Monoclinic AgMgAlTe3 from first principles

This crystal was derived from AgCdAlTe3 (Cm; itself a constructed crystal) by replacing Cd by Mn, then replacing Mn by Mg.

How was it computed?
Structure relaxed by r2SCAN in our DFT code. Also run on that structure: the hybrid HSE06 (VASP). Relaxed separately: PBEsol (our DFT code).

Computing times, on virtual CPUs of a shared AMD EPYC server
Method | k-points | One run
r2SCAN (our DFT code) | 5×5×5 | 6.6 min on 2 CPUs
PBEsol (our DFT code) | 5×5×5 | 6 min on 2 CPUs
r2SCAN (our DFT code, second run) | 5×5×5 | 85 s on 2 CPUs
HSE06 (VASP) | 3×3×3 | not given
One run is the wall time to compute the 12-atom cell from scratch, at fixed geometry with those k-points, plus any analysis of its bands, orbitals and charges, which differs between methods.

Spin-orbit coupling is left out of the properties listed below, though the crystal holds Te.

Where are the atoms?
The crystal is monoclinic (Cm). Its 12-atom cell in POSCAR format:
AgMgAlTe3
1.0
4.6632 2.2142 5.7749
7.4316 -2.2143 -0.0432
2.7684 4.4284 -5.818
Al Ag Mg Te
2 2 2 6
Direct
0.3501 0.329 0.9894
0.8501 0.829 0.4894
0.002 0.9979 0.998
0.502 0.4979 0.498
0.6728 0.6689 0.9981
0.1728 0.1689 0.4981
0.4759 0.1972 0.3607
0.6212 0.3779 0.8784
0.2986 0.0545 0.8779
0.9759 0.6972 0.8607
0.1212 0.8779 0.3784
0.7986 0.5545 0.3779

Mg has 4 Te at 2.77 to 2.84 Å; Al has 4 Te at 2.57 to 2.71 Å; Ag has 4 Te at 2.78 to 2.82 Å.

What does the calculation predict?
Band gap (eV): r2SCAN gives 1.22, HSE06 gives 1.57, PBEsol gives 0.75
Formation energy (eV/atom): r2SCAN gives −0.623, PBEsol gives −0.451
Volume per atom (Å³): r2SCAN gives 31.82, PBEsol gives 31.09

In r2SCAN the valence edge is mainly Te p.

What is known of its stability?
At 0 K, r2SCAN finds no imaginary vibration at the zone centre.